Relaxed crystal structures

AlSiTe3 (P-31m), relaxed in HSE06+D3:
{"group": "P-31m", "cell": {"a": 6.753, "c": 6.834}, "sites": [["Al", "2c", "1/3", "2/3", 0], ["Si", "2e", 0, 0, 0.1654], ["Te", "6k", 0.356, 0, 0.2566]]}

GaSiTe3 (P-31m), relaxed in HSE06+D3:
{"group": "P-31m", "cell": {"a": 6.779, "c": 6.823}, "sites": [["Ga", "2c", "1/3", "2/3", 0], ["Si", "2e", 0, 0, 0.1667], ["Te", "6k", 0.3533, 0, 0.2611]]}
